Relaxed structures: Cmc21 Si2N2O(010) on Pm-3m BaSnO3(100)

2 cells of Si2N2O(010) on 5 of BaSnO3(100), with [001] along [012]; the film is strained by +3.9% and −4.9% in the plane and −0.5% along its normal. The learned potential PET-MAD placed the film on the substrate, for up to three pairs of terminations. DFT then relaxed up to 6 Å on each side of the interface, with the rest of the substrate held and the rest of the film rigid, and the same atoms of each slab alone.

The interface (25 Ba, 56 N, 103 O, 56 Si and 25 Sn atoms), relaxed in r2SCAN+rVV10:
265
Lattice="4.1233 8.2465 0 -8.2465 4.1233 0 0 0 51.84" pbc="T T F"
O -2.065 2.06 6.795
O -6.188 6.183 6.795
O -2.065 6.183 6.795
O 2.059 6.183 6.795
O -2.065 10.307 6.795
Ba -8.245 4.122 6.919
Ba -4.122 4.122 6.919
Ba 0.001 4.122 6.919
Ba -4.122 8.245 6.919
Ba 0.001 8.245 6.919
Sn -2.063 2.059 8.834
Sn -6.186 6.183 8.834
Sn -2.063 6.183 8.834
Sn 2.061 6.183 8.834
Sn -2.063 10.306 8.834
O 0 2.06 8.855
O -6.184 4.122 8.855
O -2.061 4.122 8.855
O -4.123 6.183 8.855
O 0 6.183 8.855
O -6.184 8.245 8.855
O -2.061 8.245 8.855
O 2.062 8.245 8.855
O -4.123 10.307 8.855
O 0 10.307 8.855
O -2.063 2.062 10.905
Ba -4.126 4.12 10.934
Ba -0.003 4.12 10.934
O -6.186 6.185 10.905
O -2.063 6.185 10.905
O 2.061 6.185 10.905
Ba -4.126 8.244 10.934
Ba -0.002 8.244 10.934
Ba 4.121 8.244 10.934
O -2.063 10.309 10.905
O -4.123 2.062 12.968
Sn -2.062 2.062 12.968
O 0 2.062 12.968
O -6.185 4.123 12.968
O -2.062 4.123 12.968
O 2.062 4.123 12.968
Sn -6.185 6.185 12.968
O -4.123 6.185 12.968
Sn -2.062 6.185 12.968
O 0 6.185 12.968
Sn 2.062 6.185 12.968
O -2.062 8.247 12.968
O 2.062 8.246 12.968
O -4.123 10.308 12.968
Sn -2.062 10.308 12.968
Ba 0 0 15.029
O -2.062 2.062 15.029
Ba -4.123 4.123 15.029
Ba 0 4.123 15.029
O -6.185 6.185 15.029
O -2.062 6.185 15.029
O 2.062 6.185 15.029
Ba -4.123 8.246 15.029
Ba 0 8.246 15.029
O -2.062 10.308 15.029
O -4.123 2.062 17.091
Sn -2.062 2.062 17.091
O 0 2.062 17.091
O -6.185 4.123 17.091
O -2.062 4.123 17.091
O 2.062 4.123 17.091
Sn -6.185 6.185 17.091
O -4.123 6.185 17.091
Sn -2.062 6.185 17.091
O 0 6.185 17.091
Sn 2.062 6.185 17.091
O -2.062 8.247 17.091
O 2.062 8.246 17.091
O -4.123 10.308 17.091
Sn -2.062 10.308 17.091
Ba 0 0 19.153
O -2.062 2.062 19.153
Ba -4.123 4.123 19.153
Ba 0 4.123 19.153
O -6.185 6.185 19.153
O -2.062 6.185 19.153
O 2.062 6.185 19.153
Ba -4.123 8.246 19.153
Ba 0 8.246 19.153
O -2.062 10.308 19.153
O -2.021 8.226 21.145
O -4.145 10.306 21.094
O -0.02 2.032 21.168
O -4.13 2.081 21.184
Sn -2.074 2.09 21.213
O -6.183 4.119 21.22
O 2.038 4.135 21.241
O -2.019 4.152 21.168
Sn -6.197 6.184 21.221
O -4.118 6.213 21.19
Sn -2.032 6.2 21.219
Sn 2.084 6.173 21.236
Sn -2.076 10.289 21.192
O 0.048 6.187 21.298
O 2.02 8.243 21.281
Ba 4.078 8.241 23.137
Ba -4.059 4.223 23.156
O -2.281 10.09 23.179
O -2.135 2.207 23.28
Ba 0.062 4.086 23.338
O -2.066 6.194 23.306
O -6.211 6.282 23.274
Ba -4.184 8.126 23.315
Ba 0.01 8.267 23.28
O 2.461 6.154 23.546
O -6.136 3.978 24.612
O 0.169 6.136 24.828
O -0.198 1.82 24.985
O -4.12 2.204 24.973
O -4.088 6.036 25.241
Sn -1.972 10.364 25.162
Sn -6.348 5.768 25.346
O -2.287 8.445 25.265
Sn -2.093 2.276 25.373
Sn -2.071 6.408 25.376
Sn 2.013 6.274 25.616
O -6.429 7.663 25.828
O -1.623 4.333 25.881
O -4.184 11.122 25.873
O 1.431 8.28 25.991
N -7.026 4.889 27.145
N -0.972 6.506 27.142
N -2.522 2.275 27.355
Si -1.039 4.83 27.417
N -5.498 9.334 27.398
Si -4.028 11.9 27.37
Si 1.851 3.774 27.472
Si 1.387 8.865 27.577
O 0.293 4.035 27.873
O -4.729 3.937 28.09
O -2.823 8.166 28.093
O 2.78 8.168 28.078
Si -3.23 3.385 28.43
Si -5.94 5.001 28.42
Si -1.305 7.601 28.386
Si -4.071 9.205 28.381
N -5.617 6.697 28.493
N -0.052 8.77 28.543
N -3.389 10.749 28.486
N -2.223 4.708 28.619
N -1.171 6.846 29.944
N -4.629 8.717 29.945
N -3.195 2.664 29.979
N -6.616 4.551 29.952
Si -2.247 5.54 30.12
Si -5.016 7.072 30.087
Si -0.135 9.609 30.102
Si -2.894 11.138 30.093
O -3.775 6.056 30.428
O -1.657 10.111 30.434
O -0.627 1.905 30.795
O 1.407 6.026 30.793
Si -1.93 2.841 31.126
Si -7.328 5.588 31.125
Si 0.101 6.961 31.112
Si -5.29 9.739 31.137
N -1.563 4.494 31.297
N -6.269 6.911 31.268
N 0.522 8.59 31.296
N -4.185 11.032 31.261
N -2.569 2.447 32.669
N -7.294 4.812 32.669
N -0.508 6.57 32.669
N -5.232 8.935 32.669
Si -0.899 4.927 32.833
Si -6.311 7.634 32.835
Si 1.162 9.05 32.833
Si -4.249 11.757 32.835
O 0.401 3.984 33.162
O 2.463 8.107 33.162
O -4.753 3.981 33.528
O -2.692 8.104 33.528
Si -3.217 3.51 33.853
Si -6.053 4.926 33.853
Si -1.156 7.634 33.853
Si -3.991 9.049 33.853
N -2.142 4.814 34.016
N -5.663 6.569 34.018
N -0.08 8.937 34.016
N -3.601 10.692 34.018
N -3.171 2.75 35.401
N -6.693 4.509 35.4
N -1.109 6.874 35.401
N -4.631 8.632 35.4
Si -2.187 5.572 35.566
Si -5.022 6.988 35.565
Si -0.126 9.696 35.566
Si -2.961 11.111 35.565
O -3.722 6.045 35.894
O -1.66 10.169 35.894
O -0.63 1.919 36.259
O 1.431 6.043 36.259
Si -1.929 2.864 36.584
Si -7.341 5.572 36.584
Si 0.132 6.987 36.584
Si -5.279 9.695 36.584
N -1.54 4.508 36.75
N -6.265 6.875 36.748
N 0.522 8.631 36.75
N -4.203 10.998 36.748
N -2.569 2.447 38.131
N -7.294 4.812 38.132
N -0.508 6.57 38.131
N -5.232 8.935 38.132
Si -0.899 4.927 38.296
Si -6.311 7.634 38.298
Si 1.162 9.05 38.296
Si -4.249 11.757 38.298
O 0.401 3.984 38.625
O 2.463 8.107 38.625
O -4.753 3.981 38.991
O -2.692 8.104 38.991
Si -3.217 3.51 39.316
Si -6.053 4.926 39.316
Si -1.156 7.634 39.316
Si -3.991 9.049 39.316
N -2.142 4.814 39.479
N -5.663 6.569 39.481
N -0.08 8.937 39.479
N -3.601 10.692 39.481
N -3.172 2.751 40.862
N -6.69 4.507 40.861
N -1.11 6.874 40.862
N -4.628 8.63 40.861
Si -2.183 5.565 41.033
Si -5.033 6.988 41.033
Si -0.121 9.688 41.033
Si -2.971 11.111 41.033
O -3.73 6.032 41.365
O -1.669 10.155 41.365
O -0.645 1.892 41.736
O 1.416 6.015 41.736
Si -1.921 2.866 42.038
Si -7.347 5.575 42.038
Si 0.14 6.989 42.038
Si -5.286 9.699 42.038
N -1.519 4.506 42.208
N -6.275 6.881 42.212
N 0.543 8.629 42.208
N -4.213 11.004 42.212
N -2.628 2.464 43.576
N -7.246 4.77 43.577
N -0.566 6.587 43.576
N -5.184 8.893 43.577
Si -0.929 4.929 43.822
Si -6.296 7.61 43.826
Si 1.133 9.052 43.822
Si -4.235 11.733 43.826
O 0.433 4.055 44.063
O 2.495 8.178 44.063
Si -3.185 3.746 44.519
Si -5.887 5.098 44.519
Si -1.123 7.869 44.519
Si -3.825 9.221 44.519
O -4.794 3.907 44.646
O -2.732 8.03 44.646
N -2.132 4.858 44.991
N -5.634 6.607 44.999
N -0.07 8.982 44.991
N -3.572 10.73 44.999

The strained slab of Cmc21 Si2N2O(010) alone (56 N, 28 O and 56 Si atoms), relaxed in r2SCAN+rVV10:
140
Lattice="4.1233 8.2465 0 -8.2465 4.1233 0 0 0 32" pbc="T T F"
N -2.573 2.518 7.059
N -7.268 4.867 7.062
N -0.512 6.641 7.059
N -5.206 8.99 7.062
O 0.364 3.951 7.399
O 2.425 8.075 7.399
Si -0.742 5.13 7.542
Si -6.276 7.897 7.542
Si 1.319 9.253 7.542
Si -4.215 12.02 7.542
O -4.72 4.093 8.003
O -2.658 8.216 8.003
Si -3.208 3.52 8.25
Si -1.147 7.643 8.25
Si -6.084 4.959 8.251
Si -4.022 9.082 8.251
N -2.089 4.796 8.501
N -5.734 6.62 8.502
N -0.027 8.919 8.501
N -3.673 10.744 8.502
N -3.187 2.788 9.861
N -6.68 4.536 9.862
N -1.125 6.912 9.861
N -4.619 8.659 9.862
Si -2.198 5.608 10.038
Si -5.019 7.019 10.039
Si -0.136 9.731 10.038
Si -2.957 11.143 10.039
O -3.745 6.04 10.337
O -1.683 10.163 10.337
O -0.643 1.935 10.702
O 1.419 6.058 10.702
Si -1.942 2.893 11.04
Si -7.343 5.595 11.041
Si 0.12 7.017 11.04
Si -5.282 9.719 11.041
N -1.538 4.537 11.212
N -6.27 6.905 11.213
N 0.524 8.661 11.212
N -4.208 11.028 11.213
N -2.574 2.477 12.594
N -7.298 4.842 12.595
N -0.512 6.6 12.594
N -5.237 8.965 12.595
Si -0.903 4.957 12.759
Si -6.315 7.664 12.76
Si 1.158 9.08 12.759
Si -4.253 11.787 12.76
O 0.397 4.014 13.088
O 2.459 8.137 13.088
O -4.758 4.011 13.453
O -2.696 8.134 13.453
Si -3.222 3.541 13.779
Si -6.057 4.956 13.778
Si -1.16 7.664 13.779
Si -3.995 9.079 13.778
N -2.146 4.844 13.942
N -5.667 6.599 13.944
N -0.084 8.967 13.942
N -3.605 10.723 13.944
N -3.175 2.78 15.326
N -6.697 4.539 15.325
N -1.113 6.904 15.326
N -4.635 8.662 15.325
Si -2.192 5.602 15.492
Si -5.027 7.018 15.49
Si -0.13 9.726 15.492
Si -2.965 11.142 15.49
O -3.726 6.075 15.819
O -1.665 10.199 15.819
O -0.634 1.949 16.185
O 1.427 6.073 16.185
Si -1.934 2.894 16.51
Si -7.345 5.602 16.51
Si 0.128 7.018 16.51
Si -5.283 9.725 16.51
N -1.544 4.538 16.675
N -6.269 6.905 16.673
N 0.518 8.661 16.675
N -4.207 11.028 16.673
N -2.574 2.477 18.057
N -7.298 4.842 18.058
N -0.512 6.6 18.057
N -5.237 8.965 18.058
Si -0.903 4.957 18.221
Si -6.315 7.664 18.223
Si 1.158 9.08 18.221
Si -4.253 11.787 18.223
O 0.397 4.014 18.55
O 2.459 8.137 18.55
O -4.758 4.011 18.916
O -2.696 8.134 18.916
Si -3.222 3.541 19.241
Si -6.057 4.956 19.241
Si -1.16 7.664 19.241
Si -3.995 9.079 19.241
N -2.146 4.844 19.404
N -5.667 6.599 19.406
N -0.084 8.967 19.404
N -3.605 10.723 19.406
N -3.176 2.781 20.787
N -6.694 4.537 20.787
N -1.115 6.904 20.787
N -4.632 8.66 20.787
Si -2.187 5.595 20.958
Si -5.037 7.018 20.958
Si -0.126 9.718 20.958
Si -2.975 11.141 20.958
O -3.735 6.062 21.291
O -1.673 10.185 21.291
O -0.649 1.922 21.661
O 1.412 6.045 21.661
Si -1.925 2.896 21.963
Si -7.351 5.606 21.963
Si 0.136 7.019 21.963
Si -5.29 9.729 21.963
N -1.523 4.536 22.133
N -6.279 6.911 22.137
N 0.539 8.659 22.133
N -4.218 11.034 22.137
N -2.632 2.494 23.502
N -7.25 4.8 23.503
N -0.571 6.617 23.502
N -5.189 8.923 23.503
Si -0.933 4.959 23.748
Si 1.129 9.082 23.748
Si -6.301 7.64 23.751
Si -4.239 11.764 23.751
O 0.429 4.085 23.989
O 2.491 8.208 23.989
Si -3.189 3.776 24.445
Si -5.891 5.128 24.445
Si -1.127 7.899 24.445
Si -3.829 9.252 24.445
O -4.798 3.937 24.572
O -2.736 8.06 24.572
N -2.136 4.888 24.917
N -5.638 6.637 24.924
N -0.074 9.012 24.917
N -3.577 10.76 24.924

The interface (25 Ba, 56 N, 103 O, 56 Si and 25 Sn atoms), relaxed in r2SCAN+rVV10:
265
Lattice="4.1233 8.2465 0 -8.2465 4.1233 0 0 0 53.76" pbc="T T F"
O -2.065 2.06 7.366
O -6.188 6.183 7.366
O -2.065 6.183 7.366
O 2.059 6.183 7.366
O -2.065 10.307 7.366
Ba -8.245 4.122 7.49
Ba -4.122 4.122 7.49
Ba 0.001 4.122 7.49
Ba -4.122 8.245 7.49
Ba 0.001 8.245 7.49
Sn -2.063 2.059 9.405
O 0 2.06 9.426
O -6.184 4.122 9.426
O -2.061 4.122 9.426
Sn -6.186 6.183 9.405
O -4.123 6.183 9.426
Sn -2.063 6.183 9.405
O 0 6.183 9.426
Sn 2.061 6.183 9.405
O -6.184 8.245 9.426
O -2.061 8.245 9.426
O 2.062 8.245 9.426
O -4.123 10.307 9.426
Sn -2.063 10.306 9.405
O 0 10.307 9.426
O -2.063 2.062 11.476
Ba -4.126 4.12 11.504
Ba -0.003 4.12 11.504
O -6.186 6.185 11.476
O -2.063 6.185 11.476
O 2.061 6.185 11.476
Ba -4.126 8.244 11.504
Ba -0.002 8.244 11.504
Ba 4.121 8.244 11.504
O -2.063 10.309 11.476
O -4.123 2.062 13.539
Sn -2.062 2.062 13.539
O 0 2.062 13.539
O -6.185 4.123 13.539
O -2.062 4.123 13.539
O 2.062 4.123 13.539
Sn -6.185 6.185 13.539
O -4.123 6.185 13.539
Sn -2.062 6.185 13.539
O 0 6.185 13.539
Sn 2.062 6.185 13.539
O -2.062 8.247 13.539
O 2.062 8.246 13.539
O -4.123 10.308 13.539
Sn -2.062 10.308 13.539
Ba 0 0 15.6
O -2.062 2.062 15.6
Ba -4.123 4.123 15.6
Ba 0 4.123 15.6
O -6.185 6.185 15.6
O -2.062 6.185 15.6
O 2.062 6.185 15.6
Ba -4.123 8.246 15.6
Ba 0 8.246 15.6
O -2.062 10.308 15.6
O -4.123 2.062 17.662
Sn -2.062 2.062 17.662
O 0 2.062 17.662
O -6.185 4.123 17.662
O -2.062 4.123 17.662
O 2.062 4.123 17.662
Sn -6.185 6.185 17.662
O -4.123 6.185 17.662
Sn -2.062 6.185 17.662
O 0 6.185 17.662
Sn 2.062 6.185 17.662
O -2.062 8.247 17.662
O 2.062 8.246 17.662
O -4.123 10.308 17.662
Sn -2.062 10.308 17.662
Ba 0 0 19.724
O -2.062 2.062 19.724
Ba -4.123 4.123 19.724
Ba 0 4.123 19.724
O -6.185 6.185 19.724
O -2.062 6.185 19.724
O 2.062 6.185 19.724
Ba -4.123 8.246 19.724
Ba 0 8.246 19.724
O -2.062 10.308 19.724
O -0.009 2.089 21.702
O -6.119 4.155 21.724
Sn -2.046 6.179 21.703
O -6.119 8.248 21.653
Sn -2.061 2.06 21.824
Sn -6.186 6.22 21.774
O -0.039 6.173 21.826
Sn 2.064 6.154 21.8
O 2.029 8.217 21.794
O -4.106 10.319 21.753
O -0.022 10.287 21.751
Sn -2.069 10.358 21.815
O -2.101 4.172 21.86
O -4.051 6.213 21.882
O -2.069 8.229 21.881
Ba 0.008 0.162 23.758
O -2.082 2.167 23.849
O 2.03 5.939 23.821
O -6.181 6.184 23.768
Ba -0.068 8.207 23.788
Ba -4.063 8.264 23.848
Ba -4.045 4.05 23.853
O -2.126 10.472 23.93
Ba -0.145 4.045 24.265
O -1.541 6.248 24.868
O 2.03 8.104 25.259
O -4.105 6.137 25.413
O -0.165 10.131 25.633
O 0.293 1.79 25.804
Sn 2.372 6.186 25.819
Sn -6.069 6.323 25.831
O -6.023 8.323 25.864
O -4.011 10.926 25.872
Sn -2.059 10.627 26.093
Sn -2.384 1.496 26.211
O -1.648 3.266 26.514
O -3.015 8.549 26.52
Sn -2.473 6.365 26.631
O -5.674 4.426 26.671
O 0.763 6.396 26.908
O -1.261 7.749 27.841
O -3.625 3.549 27.914
Si -4.75 4.694 28.05
Si -1.995 3.659 28.074
N -4.071 6.24 28.139
Si 0.362 7.439 28.064
Si -2.522 8.828 28.083
N 1.252 8.87 28.071
N -1.376 5.17 28.19
N -2.039 10.397 28.155
N -1.712 2.643 29.414
N -5.517 4.406 29.519
N -3.413 8.489 29.463
N 0.3 6.781 29.612
Si 1.271 9.62 29.628
Si -3.713 6.829 29.736
Si -1.567 10.964 29.697
Si -0.96 5.637 29.784
O -0.204 10.156 30.146
O 0.661 1.818 30.403
O 2.784 5.931 30.382
O -2.369 6.186 30.432
Si -0.592 2.808 30.69
Si -6.072 5.467 30.725
Si -3.942 9.568 30.695
N -0.231 4.455 30.837
N -5.006 6.772 30.849
Si 1.532 6.906 30.756
N 1.927 8.555 30.835
N -2.832 10.832 30.863
N -1.243 2.377 32.23
N -3.901 8.814 32.241
N -5.973 4.704 32.256
N 0.872 6.478 32.281
Si 0.428 4.841 32.399
Si -5.001 7.53 32.407
Si 2.507 8.973 32.401
Si -2.92 11.641 32.398
O 1.704 3.864 32.73
O 3.791 7.995 32.723
O -3.427 3.882 33.102
O -1.361 8.006 33.099
Si -1.883 3.422 33.427
Si -4.719 4.837 33.426
Si 0.178 7.545 33.427
Si -2.657 8.96 33.426
N -0.807 4.725 33.59
N -4.329 6.48 33.592
N 1.254 8.848 33.59
N -2.267 10.604 33.592
N -1.837 2.662 34.974
N -5.359 4.42 34.974
N 0.225 6.785 34.974
N -3.297 8.543 34.974
Si -0.853 5.484 35.14
Si -3.688 6.899 35.138
Si 1.208 9.607 35.14
Si -1.627 11.023 35.138
O -2.388 5.957 35.467
O -0.326 10.08 35.467
O 0.704 1.83 35.833
O 2.765 5.954 35.833
Si -0.596 2.775 36.158
Si -6.007 5.483 36.158
Si 1.466 6.899 36.158
Si -3.945 9.607 36.158
N -0.206 4.419 36.323
N -4.931 6.786 36.321
N 1.856 8.542 36.323
N -2.869 10.91 36.321
N -1.235 2.358 37.705
N -5.96 4.723 37.706
N 0.826 6.481 37.705
N -3.899 8.846 37.706
Si 0.435 4.838 37.87
Si -4.977 7.545 37.871
Si 2.497 8.961 37.87
Si -2.915 11.668 37.871
O 1.735 3.895 38.199
O 3.797 8.018 38.199
O -3.42 3.892 38.564
O -1.358 8.015 38.564
Si -1.883 3.422 38.889
Si -4.719 4.837 38.889
Si 0.178 7.545 38.889
Si -2.657 8.96 38.889
N -0.807 4.725 39.053
N -4.329 6.48 39.054
N 1.254 8.848 39.053
N -2.267 10.604 39.054
N -1.837 2.662 40.437
N -5.359 4.42 40.436
N 0.225 6.785 40.437
N -3.297 8.543 40.436
Si -0.853 5.484 40.603
Si -3.688 6.899 40.601
Si 1.208 9.607 40.603
Si -1.627 11.023 40.601
O -2.388 5.957 40.93
O -0.326 10.08 40.93
O 0.695 1.817 41.282
O 2.756 5.94 41.282
Si -0.595 2.772 41.618
Si -6.013 5.481 41.619
Si 1.467 6.896 41.618
Si -3.951 9.604 41.619
N -0.192 4.414 41.773
N -4.939 6.788 41.773
N 1.87 8.538 41.773
N -2.877 10.911 41.773
N -1.216 2.35 43.171
N -5.979 4.733 43.172
N 0.846 6.473 43.171
N -3.917 8.856 43.172
Si 0.459 4.832 43.307
Si -4.995 7.56 43.307
Si 2.521 8.956 43.307
Si -2.934 11.684 43.307
O 1.714 3.854 43.65
O 3.776 7.977 43.65
O -3.38 3.975 43.805
O -1.319 8.099 43.805
Si -1.919 3.401 44.355
Si -4.714 4.802 44.355
Si 0.142 7.524 44.355
Si -2.652 8.925 44.355
N -0.794 4.685 44.492
N -4.359 6.471 44.491
N 1.268 8.808 44.492
N -2.297 10.594 44.491
Si -3.057 1.576 45.792
Si -5.487 2.799 45.789
Si -0.995 5.699 45.792
Si -3.425 6.922 45.789
N -2.025 2.789 45.922
N -5.14 4.352 45.923
N 0.036 6.912 45.922
N -3.078 8.475 45.923
O -2.507 5.723 46.409
O -0.446 9.846 46.409

The strained slab of Cmc21 Si2N2O(010) alone (56 N, 28 O and 56 Si atoms), relaxed in r2SCAN+rVV10:
140
Lattice="4.1233 8.2465 0 -8.2465 4.1233 0 0 0 32" pbc="T T F"
O -3.509 3.714 6.61
O -1.447 7.837 6.61
N -0.964 4.901 7.082
N -4.087 6.462 7.082
N 1.098 9.024 7.082
N -2.026 10.585 7.082
Si -1.996 3.69 7.218
Si -4.436 4.91 7.218
Si 0.066 7.813 7.218
Si -2.374 9.033 7.218
N -1.789 2.667 8.512
N -5.379 4.461 8.511
N 0.273 6.79 8.512
N -3.317 8.585 8.512
Si -0.861 5.513 8.649
Si -3.659 6.91 8.649
Si 1.2 9.636 8.649
Si -1.597 11.034 8.649
O -2.312 6.107 9.199
O -0.251 10.23 9.199
O 0.706 1.835 9.358
O 2.768 5.958 9.358
Si -0.547 2.816 9.704
Si -6.005 5.544 9.704
Si 1.515 6.939 9.704
Si -3.943 9.667 9.704
N -0.162 4.456 9.838
N -4.924 6.836 9.838
N 1.9 8.579 9.838
N -2.862 10.96 9.838
N -1.201 2.4 11.237
N -5.944 4.769 11.236
N 0.86 6.523 11.237
N -3.882 8.892 11.236
Si 0.459 4.878 11.393
Si -4.96 7.586 11.393
Si 2.521 9.001 11.393
Si -2.898 11.709 11.393
O 1.748 3.92 11.733
O 3.809 8.043 11.733
O -3.401 3.927 12.085
O -1.34 8.05 12.085
Si -1.859 3.467 12.413
Si -4.695 4.882 12.412
Si 0.202 7.59 12.413
Si -2.633 9.006 12.412
N -0.784 4.77 12.576
N -4.305 6.526 12.578
N 1.278 8.893 12.576
N -2.244 10.649 12.578
N -1.813 2.707 13.96
N -5.335 4.465 13.96
N 0.249 6.83 13.96
N -3.273 8.588 13.96
Si -0.83 5.529 14.126
Si -3.665 6.945 14.124
Si 1.232 9.652 14.126
Si -1.603 11.068 14.124
O -2.364 6.002 14.453
O -0.303 10.125 14.453
O 0.728 1.876 14.819
O 2.789 5.999 14.819
Si -0.572 2.821 15.144
Si -5.983 5.529 15.144
Si 1.49 6.944 15.144
Si -3.921 9.652 15.144
N -0.182 4.464 15.309
N -4.907 6.832 15.307
N 1.88 8.587 15.309
N -2.845 10.955 15.307
N -1.212 2.404 16.691
N -5.936 4.769 16.692
N 0.85 6.527 16.691
N -3.875 8.892 16.692
Si 0.459 4.883 16.856
Si -4.953 7.591 16.857
Si 2.52 9.007 16.856
Si -2.891 11.714 16.857
O 1.759 3.94 17.185
O 3.821 8.063 17.185
O -3.396 3.937 17.55
O -1.334 8.061 17.55
Si -1.859 3.467 17.876
Si -4.695 4.882 17.875
Si 0.202 7.59 17.876
Si -2.633 9.006 17.875
N -0.784 4.77 18.039
N -4.305 6.526 18.041
N 1.278 8.893 18.039
N -2.244 10.649 18.041
N -1.813 2.707 19.423
N -5.335 4.465 19.422
N 0.249 6.83 19.423
N -3.273 8.588 19.422
Si -0.83 5.529 19.589
Si -3.665 6.945 19.587
Si 1.232 9.652 19.589
Si -1.603 11.068 19.587
O -2.364 6.002 19.916
O -0.303 10.125 19.916
O 0.719 1.862 20.268
O 2.78 5.985 20.268
Si -0.571 2.818 20.605
Si -5.989 5.526 20.605
Si 1.491 6.941 20.605
Si -3.927 9.65 20.605
N -0.168 4.46 20.759
N -4.915 6.833 20.759
N 1.894 8.583 20.759
N -2.854 10.957 20.759
N -1.192 2.395 22.157
N -5.955 4.779 22.158
N 0.87 6.518 22.157
N -3.893 8.902 22.158
Si 0.483 4.878 22.293
Si -4.972 7.606 22.294
Si 2.545 9.001 22.293
Si -2.91 11.729 22.294
O 1.738 3.899 22.636
O 3.8 8.022 22.636
O -3.357 4.021 22.791
O -1.295 8.144 22.791
Si -1.895 3.446 23.341
Si -4.69 4.847 23.341
Si 0.166 7.57 23.341
Si -2.629 8.97 23.341
N -0.77 4.73 23.478
N -4.335 6.516 23.477
N 1.291 8.853 23.478
N -2.273 10.639 23.477
Si -3.033 1.621 24.778
Si -5.463 2.844 24.775
Si -0.972 5.744 24.778
Si -3.401 6.967 24.775
N -2.002 2.834 24.908
N -5.116 4.397 24.909
N 0.06 6.958 24.908
N -3.055 8.521 24.909
O -2.483 5.768 25.395
O -0.422 9.892 25.395
